Relaxed structures: Fm-3m Al(110) on P4/mmm BaNb4O6(100)

6 cells of Al(110) on 2 of BaNb4O6(100), with [001] along [001]; the film is strained by +3.0% and −0.9% in the plane and −0.8% along its normal. The learned potential PET-MAD placed the film on the substrate, for up to three pairs of terminations. DFT then relaxed up to 6 Å on each side of the interface, with the rest of the substrate held and the rest of the film rigid, and the same atoms of each slab alone.

The interface (Al54Ba6Nb24O36), relaxed in r2SCAN+rVV10:
120
Lattice="0 8.1947 0 -8.3617 0 0 0 0 38.4" pbc="T T F"
O -4.187 4.096 7.432
O -0.006 4.096 7.432
O -6.271 2.006 7.513
O -2.09 2.006 7.513
O -6.278 6.192 7.507
O -2.097 6.192 7.507
Nb -6.273 4.103 7.568
Nb -2.092 4.103 7.568
Ba -4.183 8.192 7.609
Ba -0.002 8.192 7.609
O -6.272 0 9.479
O -2.091 0 9.479
Nb -6.271 2.102 9.521
Nb -2.09 2.102 9.521
Nb -4.185 4.097 9.487
Nb -0.004 4.097 9.487
Nb -6.274 6.092 9.524
Nb -2.093 6.092 9.524
O -4.182 1.991 9.598
O -0.001 1.991 9.598
O -4.184 6.208 9.596
O -0.004 6.208 9.596
O -6.273 1.988 11.666
O -2.092 1.988 11.666
Nb -6.271 4.097 11.699
O -4.184 4.101 11.658
Nb -2.09 4.097 11.699
O -0.003 4.101 11.658
O -6.276 6.206 11.668
O -2.095 6.206 11.668
Ba -4.182 8.194 11.678
Ba -0.002 8.194 11.678
O -2.092 0 13.715
Nb -2.092 2.072 13.727
Nb -4.179 4.097 13.72
Nb -0.006 4.097 13.72
Nb -2.092 6.123 13.729
O -6.273 0 13.775
O -4.184 1.986 13.766
O 0 1.985 13.766
Nb -6.273 2.088 13.775
Nb -6.273 6.106 13.777
O -4.185 6.209 13.768
O 0 6.209 13.768
O -2.092 1.981 15.811
O -8.36 4.096 15.811
O -4.185 4.097 15.811
Nb -2.092 4.097 15.831
O -2.093 6.212 15.812
Ba -8.311 -0.001 15.878
Ba -4.235 0 15.877
O -6.273 2.004 15.887
Nb -6.273 4.096 15.918
O -6.273 6.189 15.888
O -8.348 1.999 17.861
O -4.198 1.999 17.862
Nb -2.092 2.095 17.886
Nb -4.059 4.096 17.87
Nb -0.125 4.096 17.87
Nb -2.092 6.098 17.887
O -8.348 6.193 17.862
O -4.198 6.194 17.863
O -2.091 8.194 17.941
Nb -6.273 2.325 18.143
Nb -6.273 5.867 18.143
O -6.272 8.193 18.397
Al -7.651 8.192 19.753
Al -4.892 8.192 19.752
Al -2.09 8.193 19.818
Al -2.091 4.095 19.866
Al -7.554 4.094 20.295
Al -4.989 4.094 20.296
Al -6.271 1.926 21.225
Al -3.472 1.982 21.171
Al -0.708 1.983 21.171
Al -3.472 6.207 21.169
Al -0.709 6.206 21.17
Al -6.271 6.263 21.224
Al -2.09 4.094 22.667
Al -2.09 8.191 22.704
Al -7.695 8.191 22.752
Al -4.847 8.191 22.752
Al -7.705 4.094 22.861
Al -4.836 4.094 22.862
Al -6.271 2.023 24.103
Al -3.459 2.042 24.135
Al -0.721 2.042 24.135
Al -3.459 6.146 24.135
Al -0.721 6.146 24.135
Al -6.271 6.165 24.102
Al -7.664 4.094 25.591
Al -4.877 4.094 25.591
Al -2.09 4.094 25.591
Al -7.664 8.191 25.591
Al -4.877 8.191 25.591
Al -2.09 8.191 25.591
Al -6.271 2.044 27.022
Al -3.484 2.044 27.022
Al -0.697 2.044 27.022
Al -6.271 6.141 27.022
Al -3.484 6.141 27.022
Al -0.697 6.141 27.022
Al -7.664 4.093 28.371
Al -4.877 4.093 28.371
Al -2.09 4.093 28.371
Al -7.664 8.191 28.371
Al -4.877 8.191 28.371
Al -2.09 8.191 28.371
Al -6.275 2.045 29.839
Al -3.488 2.045 29.839
Al -0.7 2.045 29.839
Al -6.275 6.142 29.839
Al -3.488 6.142 29.839
Al -0.7 6.142 29.839
Al -7.669 4.091 31.124
Al -4.882 4.091 31.124
Al -2.094 4.091 31.124
Al -7.669 8.189 31.124
Al -4.882 8.189 31.124
Al -2.094 8.189 31.124

The strained slab of Fm-3m Al(110) alone (Al54), relaxed in r2SCAN+rVV10:
54
Lattice="0 8.1947 0 -8.3617 0 0 0 0 25.6" pbc="T T F"
Al -7.665 4.085 7.218
Al -4.878 4.085 7.218
Al -2.091 4.085 7.218
Al -7.665 8.182 7.218
Al -4.878 8.182 7.218
Al -2.091 8.183 7.218
Al -6.271 2.037 8.529
Al -3.484 2.037 8.529
Al -0.697 2.037 8.529
Al -6.271 6.134 8.529
Al -3.484 6.134 8.529
Al -0.696 6.134 8.529
Al -7.664 4.086 10.001
Al -4.877 4.086 10.001
Al -2.09 4.086 10.001
Al -7.665 8.183 10.001
Al -4.878 8.183 10.001
Al -2.09 8.183 10.001
Al -6.27 2.037 11.346
Al -3.483 2.037 11.346
Al -0.696 2.037 11.346
Al -6.271 6.135 11.346
Al -3.483 6.135 11.346
Al -0.696 6.135 11.346
Al -7.663 4.086 12.793
Al -4.876 4.086 12.793
Al -2.089 4.086 12.793
Al -7.663 8.184 12.793
Al -4.876 8.184 12.793
Al -2.089 8.184 12.793
Al -6.27 2.036 14.224
Al -3.483 2.036 14.224
Al -0.696 2.036 14.224
Al -6.27 6.134 14.224
Al -3.483 6.134 14.224
Al -0.696 6.134 14.224
Al -7.663 4.085 15.573
Al -4.876 4.085 15.573
Al -2.089 4.085 15.573
Al -7.663 8.183 15.573
Al -4.876 8.183 15.573
Al -2.089 8.183 15.573
Al -6.274 2.037 17.041
Al -3.487 2.037 17.041
Al -0.7 2.037 17.041
Al -6.274 6.135 17.041
Al -3.487 6.135 17.041
Al -0.7 6.135 17.041
Al -7.668 4.084 18.326
Al -4.881 4.084 18.326
Al -2.093 4.084 18.326
Al -7.668 8.181 18.326
Al -4.881 8.181 18.326
Al -2.093 8.181 18.326

The interface (Al54Ba6Nb24O36), relaxed in r2SCAN+rVV10:
120
Lattice="0 8.1947 0 -8.3617 0 0 0 0 38.4" pbc="T T F"
O -4.181 2.093 7.229
O 0 2.093 7.229
O -4.184 6.106 7.197
O -0.003 6.106 7.197
Nb -6.271 2.087 7.649
Nb -2.091 2.087 7.649
Nb -4.184 4.104 7.637
Nb -0.003 4.104 7.637
Nb -6.28 6.11 7.642
Nb -2.099 6.11 7.642
O -6.277 0.007 7.761
O -2.097 0.007 7.761
O -6.271 1.996 9.649
O -2.091 1.996 9.649
Nb -6.27 4.103 9.566
Nb -2.089 4.103 9.566
O -6.276 6.205 9.642
O -2.095 6.205 9.642
Ba -4.185 0.001 9.653
Ba -0.004 0.001 9.653
O -4.181 4.094 9.67
O 0 4.094 9.67
O -4.18 1.984 11.748
O 0.001 1.984 11.748
O -4.181 6.215 11.749
O 0 6.215 11.749
O -6.269 0.002 11.78
O -2.088 0.002 11.78
Nb -6.269 2.074 11.783
Nb -2.089 2.074 11.783
Nb -4.184 4.097 11.784
Nb -0.003 4.097 11.784
Nb -6.27 6.121 11.785
Nb -2.09 6.121 11.785
Ba -4.18 0.001 13.811
Nb -6.272 4.097 13.819
O -4.181 4.098 13.84
Nb -2.09 4.097 13.819
Ba 0 0 13.853
O -6.285 1.992 13.853
O -2.077 1.992 13.853
O -0.001 4.097 13.857
O -6.285 6.202 13.853
O -2.077 6.202 13.853
O -4.181 2.008 15.848
O -4.181 6.187 15.849
O -6.299 0 15.949
O -2.063 0 15.949
O 0 1.997 15.958
Nb -6.268 2.117 15.959
Nb -2.094 2.117 15.959
Nb -4.182 4.097 15.995
Nb 0 4.097 16
Nb -6.268 6.077 15.959
Nb -2.094 6.077 15.959
O 0 6.197 15.958
Ba -4.181 0 17.643
Ba 0 -0.001 17.848
Nb -6.28 4.097 18.022
O -4.181 4.098 18.002
Nb -2.082 4.097 18.022
O 0 4.097 18.048
O -6.115 1.964 18.064
O -2.248 1.964 18.064
O -6.114 6.229 18.064
O -2.248 6.23 18.064
Al -5.676 1.981 19.901
Al -2.686 1.981 19.901
Al -5.675 6.211 19.901
Al -2.686 6.212 19.901
Al 0 2.11 20.465
Al 0 6.082 20.465
Al -4.18 -0.001 21.226
Al -4.181 4.096 21.257
Al -6.847 4.096 21.371
Al -1.514 4.096 21.371
Al -6.931 8.193 21.455
Al -1.43 8.194 21.455
Al -5.537 2.051 22.854
Al -2.824 2.051 22.854
Al -5.536 6.141 22.854
Al -2.824 6.141 22.854
Al 0.001 2.045 23.053
Al 0.001 6.147 23.053
Al -4.18 4.096 24.243
Al -6.937 4.096 24.285
Al -1.423 4.096 24.285
Al -6.912 8.193 24.286
Al -4.18 8.194 24.268
Al -1.448 8.193 24.286
Al -8.361 2.047 25.758
Al -5.574 2.047 25.758
Al -2.786 2.047 25.758
Al -8.361 6.145 25.758
Al -5.574 6.145 25.758
Al -2.786 6.145 25.758
Al -6.968 4.095 27.189
Al -4.18 4.095 27.189
Al -1.393 4.095 27.189
Al -6.968 8.192 27.189
Al -4.18 8.192 27.189
Al -1.393 8.192 27.189
Al -5.574 2.047 28.538
Al -2.786 2.047 28.538
Al 0.001 2.047 28.538
Al -5.574 6.144 28.538
Al -2.786 6.144 28.538
Al 0.001 6.144 28.538
Al -6.971 4.096 30.007
Al -4.184 4.096 30.007
Al -1.397 4.096 30.007
Al -6.971 8.193 30.007
Al -4.184 8.193 30.007
Al -1.397 8.193 30.007
Al -5.578 2.045 31.291
Al -2.791 2.045 31.291
Al -0.004 2.045 31.291
Al -5.578 6.142 31.291
Al -2.791 6.142 31.291
Al -0.004 6.142 31.291
